Relaxed structures from a DFT study of NH2NH adsorbed on Mo(110) precovered with 1.7 (CH3)3CN per nm²

They can include metastable forms and reference structures, such as a clean host or a free molecule. Learned potentials proposed many of the starting structures, and made any amorphous part.

A slab (C12H30Mo100N5), relaxed in rev-vdW-DF2 with the first 50 atoms held:
147
Lattice="13.6343 0 0 -4.5448 12.8545 0 0 0 25" pbc="T T F"
Mo 0 0 6
Mo 2.727 0 6
Mo 5.454 0 6
Mo 8.181 0 6
Mo 10.907 0 6
Mo -0.909 2.571 6
Mo 1.818 2.571 6
Mo 4.545 2.571 6
Mo 7.272 2.571 6
Mo 9.998 2.571 6
Mo -1.818 5.142 6
Mo 0.909 5.142 6
Mo 3.636 5.142 6
Mo 6.363 5.142 6
Mo 9.089 5.142 6
Mo -2.727 7.713 6
Mo 0 7.713 6
Mo 2.727 7.713 6
Mo 5.454 7.713 6
Mo 8.181 7.713 6
Mo -3.636 10.284 6
Mo -0.909 10.284 6
Mo 1.818 10.284 6
Mo 4.545 10.284 6
Mo 7.272 10.284 6
Mo 0.909 1.286 8.226
Mo 3.636 1.286 8.226
Mo 6.363 1.286 8.226
Mo 9.089 1.286 8.226
Mo 11.816 1.286 8.226
Mo 0 3.856 8.226
Mo 2.727 3.856 8.226
Mo 5.454 3.856 8.226
Mo 8.181 3.856 8.226
Mo 10.907 3.856 8.226
Mo -0.909 6.427 8.226
Mo 1.818 6.427 8.226
Mo 4.545 6.427 8.226
Mo 7.272 6.427 8.226
Mo 9.999 6.427 8.226
Mo -1.818 8.998 8.226
Mo 0.909 8.998 8.226
Mo 3.636 8.998 8.226
Mo 6.363 8.998 8.226
Mo 9.089 8.998 8.226
Mo -2.727 11.569 8.226
Mo 0 11.569 8.226
Mo 2.727 11.569 8.226
Mo 5.454 11.569 8.226
Mo 8.181 11.569 8.226
Mo -1.802 5.13 10.399
Mo 6.35 5.126 10.426
Mo 3.636 5.164 10.43
Mo -3.623 10.29 10.443
Mo 1.838 10.29 10.427
Mo 3.637 12.839 10.429
Mo 9.072 12.848 10.428
Mo 2.72 0 10.466
Mo 10.897 0.003 10.463
Mo -0.908 2.572 10.477
Mo 1.824 2.568 10.474
Mo 4.54 2.575 10.464
Mo 7.277 2.56 10.467
Mo 9.99 2.569 10.474
Mo 0.911 5.144 10.482
Mo 9.088 5.144 10.464
Mo -2.724 7.718 10.47
Mo 0 7.721 10.474
Mo 2.724 7.723 10.467
Mo 5.466 7.709 10.468
Mo 8.172 7.718 10.476
Mo -0.896 10.28 10.47
Mo 4.546 10.276 10.451
Mo 7.28 10.275 10.465
Mo 0.915 12.849 10.452
Mo 10.04 6.408 12.543
Mo 3.685 1.251 12.648
Mo 6.366 1.28 12.576
Mo 11.907 1.251 12.607
Mo 5.451 3.847 12.578
Mo -0.086 3.918 12.623
Mo 8.13 3.894 12.642
Mo 1.887 6.351 12.618
Mo 4.533 6.406 12.572
Mo 0.905 8.984 12.648
Mo 3.633 8.994 12.595
Mo -2.723 11.557 12.583
Mo 0.01 11.564 12.576
Mo 2.742 11.557 12.573
Mo 5.463 11.589 12.59
Mo 8.211 11.619 12.566
Mo 0.929 1.306 12.658
Mo 9.103 1.294 12.656
Mo 2.715 3.842 12.656
Mo 10.913 3.867 12.659
Mo -0.91 6.413 12.66
Mo 7.301 6.396 12.662
Mo -1.87 9.017 12.659
Mo 9.078 8.953 12.679
Mo 6.347 9.071 12.654
N 2.342 2.203 13.947
N 9.492 2.937 13.932
N -0.482 8.058 13.937
N 7.634 8.671 14.327
N 7.469 7.282 14.752
H 7.597 9.302 15.138
H 8.287 6.957 15.287
H 6.619 7.184 15.324
C 2.306 2.253 15.439
C 9.514 2.874 15.424
H 0.731 3.76 15.445
H 1.068 6.386 15.382
C -0.4 7.998 15.427
H 8.887 0.782 15.52
H 11.298 1.627 15.477
H 1.784 8.021 15.513
H 1.758 0.15 15.635
H 7.54 1.952 15.579
H 0.141 2.076 15.572
H 4.399 2.846 15.621
H 11.629 3.381 15.576
H 3.258 4.217 15.561
H 8.02 4.441 15.644
H 9.712 5.031 15.643
H -1.471 6.1 15.57
H 0.29 10.06 15.62
H 3.515 0.45 15.671
H -2.517 7.543 15.66
H -1.48 9.874 15.701
C 0.945 7.386 15.841
C 8.573 1.764 15.914
C 10.94 2.584 15.9
C 0.935 2.768 15.891
C 2.537 0.842 15.997
C 3.406 3.195 15.95
C 9.046 4.223 15.989
C -1.544 7.127 15.968
C -0.522 9.417 15.999
H 1.003 7.267 16.935
H 8.583 1.711 17.015
H 10.98 2.508 16.999
H 0.894 2.87 16.988
H 2.515 0.857 17.098
H 3.393 3.235 17.051
H 9.051 4.202 17.09
H -1.506 7.081 17.068
H -0.468 9.394 17.099

A slab (C12H30Mo100N5), relaxed in rev-vdW-DF2 with the first 50 atoms held:
147
Lattice="13.6343 0 0 -4.5448 12.8545 0 0 0 25" pbc="T T F"
Mo 0 0 6
Mo 2.727 0 6
Mo 5.454 0 6
Mo 8.181 0 6
Mo 10.907 0 6
Mo -0.909 2.571 6
Mo 1.818 2.571 6
Mo 4.545 2.571 6
Mo 7.272 2.571 6
Mo 9.998 2.571 6
Mo -1.818 5.142 6
Mo 0.909 5.142 6
Mo 3.636 5.142 6
Mo 6.363 5.142 6
Mo 9.089 5.142 6
Mo -2.727 7.713 6
Mo 0 7.713 6
Mo 2.727 7.713 6
Mo 5.454 7.713 6
Mo 8.181 7.713 6
Mo -3.636 10.284 6
Mo -0.909 10.284 6
Mo 1.818 10.284 6
Mo 4.545 10.284 6
Mo 7.272 10.284 6
Mo 0.909 1.286 8.226
Mo 3.636 1.286 8.226
Mo 6.363 1.286 8.226
Mo 9.089 1.286 8.226
Mo 11.816 1.286 8.226
Mo 0 3.856 8.226
Mo 2.727 3.856 8.226
Mo 5.454 3.856 8.226
Mo 8.181 3.856 8.226
Mo 10.907 3.856 8.226
Mo -0.909 6.427 8.226
Mo 1.818 6.427 8.226
Mo 4.545 6.427 8.226
Mo 7.272 6.427 8.226
Mo 9.999 6.427 8.226
Mo -1.818 8.998 8.226
Mo 0.909 8.998 8.226
Mo 3.636 8.998 8.226
Mo 6.363 8.998 8.226
Mo 9.089 8.998 8.226
Mo -2.727 11.569 8.226
Mo 0 11.569 8.226
Mo 2.727 11.569 8.226
Mo 5.454 11.569 8.226
Mo 8.181 11.569 8.226
Mo -0.906 2.566 10.397
Mo 4.531 2.577 10.409
Mo 10.011 2.567 10.444
Mo 2.747 7.722 10.428
Mo 8.183 7.728 10.415
Mo 1.816 10.28 10.448
Mo 4.531 10.286 10.445
Mo 9.982 10.285 10.418
Mo 5.448 0.004 10.472
Mo 13.627 0.002 10.481
Mo 1.815 2.571 10.485
Mo 7.26 2.575 10.463
Mo -1.812 5.138 10.464
Mo 0.903 5.15 10.474
Mo 3.635 5.143 10.487
Mo 6.37 5.139 10.472
Mo 9.084 5.151 10.463
Mo 0.007 7.713 10.466
Mo 5.462 7.711 10.471
Mo 10.905 7.714 10.45
Mo -0.921 10.285 10.465
Mo 7.255 10.292 10.471
Mo -1.816 12.847 10.471
Mo 3.637 12.843 10.456
Mo 6.365 12.847 10.479
Mo 6.362 1.278 12.575
Mo 9.059 1.306 12.574
Mo 0.844 1.367 12.587
Mo 2.816 3.794 12.63
Mo 0.012 3.879 12.648
Mo 10.904 3.852 12.572
Mo 7.267 6.42 12.64
Mo 9.995 6.428 12.58
Mo 4.439 6.471 12.622
Mo 6.356 8.948 12.566
Mo -1.83 8.993 12.579
Mo 0.898 9.01 12.576
Mo 3.621 9.003 12.588
Mo 9.073 8.994 12.566
Mo 8.207 11.496 12.65
Mo -2.739 11.573 12.638
Mo 2.749 11.562 12.604
Mo 3.643 1.296 12.665
Mo 11.788 1.343 12.657
Mo 5.443 3.849 12.659
Mo 8.205 3.824 12.654
Mo 1.813 6.426 12.659
Mo -0.95 6.458 12.654
Mo 0.033 11.55 12.654
Mo 5.454 11.629 12.682
N 6.845 4.821 13.931
N 0.412 5.496 13.945
N -1.361 12.496 13.931
N 6.899 11.914 14.321
N 11.593 0.452 14.746
H 6.909 11.289 15.138
H 12.426 0.557 15.343
H 10.76 0.773 15.259
H 1.352 0.978 15.399
H 2.569 4.789 15.423
C 6.769 4.901 15.421
C 0.491 5.452 15.436
H 4.836 5.911 15.359
C -1.449 12.525 15.421
H 1.378 3.459 15.508
H 6.233 7.02 15.491
H -3.585 12.085 15.509
H 3.767 1.733 15.575
H 5.206 3.399 15.568
H -1.102 3.972 15.61
H 8.585 6.101 15.606
H 1.769 7.219 15.582
H -1.742 10.369 15.603
H 5.085 0.53 15.659
H 6.858 2.736 15.672
H 8.86 4.343 15.694
H -1.667 5.657 15.7
H 0.024 7.572 15.665
H -0.037 10.882 15.674
C 1.66 0.013 15.848
C 5.833 6.049 15.823
C 1.601 4.48 15.86
C 4.049 0.74 15.967
C 6.217 3.58 15.969
C -0.856 4.975 15.999
C 8.173 5.152 15.989
C 0.803 6.856 15.974
C -1.062 11.149 15.981
H 1.592 0.105 16.944
H 5.695 6.08 16.916
H 1.71 4.459 16.956
H 4.006 0.777 17.067
H 6.154 3.611 17.068
H -0.818 4.93 17.099
H 8.137 5.202 17.089
H 0.856 6.843 17.074
H -1.105 11.157 17.081

A slab (C12H30Mo100N5), relaxed in rev-vdW-DF2 with the first 50 atoms held:
147
Lattice="13.6343 0 0 -4.5448 12.8545 0 0 0 25" pbc="T T F"
Mo 0 0 6
Mo 2.727 0 6
Mo 5.454 0 6
Mo 8.181 0 6
Mo 10.907 0 6
Mo -0.909 2.571 6
Mo 1.818 2.571 6
Mo 4.545 2.571 6
Mo 7.272 2.571 6
Mo 9.998 2.571 6
Mo -1.818 5.142 6
Mo 0.909 5.142 6
Mo 3.636 5.142 6
Mo 6.363 5.142 6
Mo 9.089 5.142 6
Mo -2.727 7.713 6
Mo 0 7.713 6
Mo 2.727 7.713 6
Mo 5.454 7.713 6
Mo 8.181 7.713 6
Mo -3.636 10.284 6
Mo -0.909 10.284 6
Mo 1.818 10.284 6
Mo 4.545 10.284 6
Mo 7.272 10.284 6
Mo 0.909 1.286 8.226
Mo 3.636 1.286 8.226
Mo 6.363 1.286 8.226
Mo 9.089 1.286 8.226
Mo 11.816 1.286 8.226
Mo 0 3.856 8.226
Mo 2.727 3.856 8.226
Mo 5.454 3.856 8.226
Mo 8.181 3.856 8.226
Mo 10.907 3.856 8.226
Mo -0.909 6.427 8.226
Mo 1.818 6.427 8.226
Mo 4.545 6.427 8.226
Mo 7.272 6.427 8.226
Mo 9.999 6.427 8.226
Mo -1.818 8.998 8.226
Mo 0.909 8.998 8.226
Mo 3.636 8.998 8.226
Mo 6.363 8.998 8.226
Mo 9.089 8.998 8.226
Mo -2.727 11.569 8.226
Mo 0 11.569 8.226
Mo 2.727 11.569 8.226
Mo 5.454 11.569 8.226
Mo 8.181 11.569 8.226
Mo 0.003 0.024 10.429
Mo -1.814 5.142 10.399
Mo 6.375 5.147 10.444
Mo 5.436 7.703 10.426
Mo 1.819 10.3 10.425
Mo -1.828 12.837 10.432
Mo 3.638 12.834 10.422
Mo 5.442 0.007 10.452
Mo 10.907 0.003 10.483
Mo -0.914 2.583 10.468
Mo 1.832 2.57 10.464
Mo 4.54 2.579 10.476
Mo 7.274 2.578 10.47
Mo 9.991 2.571 10.472
Mo 0.901 5.14 10.466
Mo 3.645 5.133 10.461
Mo 9.099 5.139 10.47
Mo -2.721 7.702 10.465
Mo 0.009 7.716 10.469
Mo 2.718 7.721 10.467
Mo 8.171 7.716 10.465
Mo -0.903 10.276 10.468
Mo 4.548 10.277 10.467
Mo 7.276 10.283 10.471
Mo 9.995 10.286 10.465
Mo 11.886 1.219 12.62
Mo 0.904 1.267 12.573
Mo 6.393 1.259 12.553
Mo -0.006 3.845 12.585
Mo 10.913 3.884 12.642
Mo -0.912 6.399 12.644
Mo 7.271 6.426 12.578
Mo 10.014 6.427 12.581
Mo 4.562 6.492 12.561
Mo -1.889 9.04 12.605
Mo 3.656 9.014 12.583
Mo 6.373 9.012 12.644
Mo -2.73 11.578 12.581
Mo 0.016 11.556 12.589
Mo 2.715 11.568 12.577
Mo 5.371 11.649 12.629
Mo 8.163 11.563 12.649
Mo 3.646 1.263 12.655
Mo 9.107 1.297 12.659
Mo 5.451 3.812 12.678
Mo 2.717 3.925 12.658
Mo 8.133 3.885 12.659
Mo 1.864 6.416 12.653
Mo 0.886 9.003 12.651
Mo 9.118 8.98 12.66
N 9.535 2.933 13.934
N 0.473 7.365 13.929
N 7.746 9.939 13.945
N 4.014 3.526 14.329
N 3.858 2.132 14.745
H 3.996 4.149 15.147
H 4.686 1.8 15.261
H 3.017 2.024 15.328
H 11.095 1.261 15.366
C 9.631 2.877 15.424
C 0.384 7.433 15.419
H -1.163 8.97 15.37
C 7.666 10.007 15.434
H 6.177 11.598 15.369
H 11.815 2.894 15.495
H -1.796 7.3 15.491
H 5.482 9.955 15.517
H 8.544 0.986 15.579
H 10.334 4.935 15.604
H -0.206 5.341 15.627
H 7 7.937 15.632
H 1.361 9.383 15.55
H 8.719 11.916 15.566
H 7.513 2.438 15.676
H 8.564 4.761 15.707
H 1.552 5.613 15.7
H 2.479 7.997 15.657
H 8.768 8.145 15.722
H 9.781 10.487 15.667
C 10.977 2.26 15.828
C -0.992 7.976 15.826
C 6.311 10.605 15.84
C 8.485 2.014 15.975
C 9.522 4.298 15.995
C 0.574 6.025 16.002
C 1.483 8.363 15.954
C 7.802 8.591 16.013
C 8.802 10.891 15.968
H 11.042 2.139 16.921
H -1.062 8.089 16.919
H 6.249 10.737 16.932
H 8.533 1.969 17.075
H 9.589 4.276 17.095
H 0.524 6.055 17.101
H 1.438 8.418 17.053
H 7.744 8.619 17.112
H 8.762 10.944 17.067

A slab (C12H30Mo100N5), relaxed in rev-vdW-DF2 with the first 50 atoms held:
147
Lattice="13.6343 0 0 -4.5448 12.8545 0 0 0 25" pbc="T T F"
Mo 0 0 6
Mo 2.727 0 6
Mo 5.454 0 6
Mo 8.181 0 6
Mo 10.907 0 6
Mo -0.909 2.571 6
Mo 1.818 2.571 6
Mo 4.545 2.571 6
Mo 7.272 2.571 6
Mo 9.998 2.571 6
Mo -1.818 5.142 6
Mo 0.909 5.142 6
Mo 3.636 5.142 6
Mo 6.363 5.142 6
Mo 9.089 5.142 6
Mo -2.727 7.713 6
Mo 0 7.713 6
Mo 2.727 7.713 6
Mo 5.454 7.713 6
Mo 8.181 7.713 6
Mo -3.636 10.284 6
Mo -0.909 10.284 6
Mo 1.818 10.284 6
Mo 4.545 10.284 6
Mo 7.272 10.284 6
Mo 0.909 1.286 8.226
Mo 3.636 1.286 8.226
Mo 6.363 1.286 8.226
Mo 9.089 1.286 8.226
Mo 11.816 1.286 8.226
Mo 0 3.856 8.226
Mo 2.727 3.856 8.226
Mo 5.454 3.856 8.226
Mo 8.181 3.856 8.226
Mo 10.907 3.856 8.226
Mo -0.909 6.427 8.226
Mo 1.818 6.427 8.226
Mo 4.545 6.427 8.226
Mo 7.272 6.427 8.226
Mo 9.999 6.427 8.226
Mo -1.818 8.998 8.226
Mo 0.909 8.998 8.226
Mo 3.636 8.998 8.226
Mo 6.363 8.998 8.226
Mo 9.089 8.998 8.226
Mo -2.727 11.569 8.226
Mo 0 11.569 8.226
Mo 2.727 11.569 8.226
Mo 5.454 11.569 8.226
Mo 8.181 11.569 8.226
Mo 1.822 2.588 10.425
Mo 4.543 2.567 10.448
Mo 10.011 2.569 10.441
Mo 3.618 5.138 10.428
Mo 9.095 5.141 10.449
Mo 11.812 5.123 10.424
Mo 1.827 10.278 10.399
Mo 7.26 10.292 10.399
Mo 0.006 0.003 10.471
Mo 2.718 0.009 10.466
Mo 8.173 0.009 10.479
Mo 10.907 0.007 10.475
Mo -0.898 2.571 10.47
Mo 7.286 2.566 10.466
Mo 0.897 5.144 10.468
Mo 6.354 5.145 10.461
Mo -2.719 7.707 10.466
Mo -0.004 7.714 10.472
Mo 2.725 7.709 10.483
Mo 5.456 7.705 10.472
Mo 8.175 7.724 10.465
Mo -0.903 10.28 10.465
Mo 4.541 10.286 10.464
Mo 9.99 10.291 10.465
Mo 0.914 12.845 10.467
Mo 0.901 1.282 12.644
Mo 3.642 1.293 12.587
Mo 11.712 1.325 12.617
Mo 2.726 3.847 12.571
Mo -0.002 3.855 12.592
Mo 5.463 3.856 12.572
Mo 8.191 3.892 12.571
Mo 10.915 3.874 12.586
Mo -0.914 6.428 12.648
Mo 1.908 6.382 12.621
Mo 7.307 6.409 12.65
Mo 10.002 6.429 12.583
Mo 6.375 9.014 12.646
Mo 9.093 8.993 12.569
Mo 3.549 9.065 12.605
Mo 5.511 11.531 12.582
Mo -0.013 11.577 12.562
Mo 9.073 1.244 12.691
Mo 6.349 1.353 12.653
Mo 4.546 6.447 12.658
Mo -1.849 9.024 12.655
Mo 0.901 8.982 12.652
Mo -2.703 11.549 12.657
Mo 2.738 11.524 12.654
Mo 8.161 11.563 12.652
N 5.947 7.385 13.934
N -0.481 8.033 13.94
N -4.077 12.533 13.935
N 7.634 0.937 14.328
N 2.916 12.402 14.745
H 7.605 1.563 15.143
H 3.737 12.066 15.269
H 2.069 12.307 15.324
H 12.053 0.711 15.368
H 1.56 6.976 15.355
C 5.868 7.414 15.426
C -0.374 7.981 15.428
H 3.982 8.51 15.417
C -4.175 12.592 15.425
H -0.204 1.846 15.503
H 0.167 5.864 15.518
H 4.235 5.962 15.53
H 1.194 9.494 15.53
H 5.431 9.55 15.548
H 2.163 0.964 15.644
H 5.863 5.241 15.621
H 7.744 8.506 15.638
H -0.464 10.15 15.647
H 7.919 11.052 15.552
H 7.925 6.735 15.688
H -2.185 6.787 15.665
H -2.459 8.545 15.725
H 9.587 10.427 15.652
H -2.079 12.065 15.71
C 13.047 0.866 15.83
C 0.569 6.84 15.833
C 5.253 6.102 15.935
C 4.989 8.592 15.869
C 0.187 9.314 15.948
C 1.763 0.005 16.011
C 7.282 7.575 16.001
C -1.768 7.741 16.026
C 8.926 11.255 15.956
H 12.912 0.891 16.924
H 0.72 6.822 16.924
H 5.189 6.109 17.034
H 4.875 8.602 16.965
H 0.262 9.297 17.047
H 1.716 0.037 17.111
H 7.248 7.6 17.102
H -1.716 7.713 17.125
H 8.864 11.273 17.056
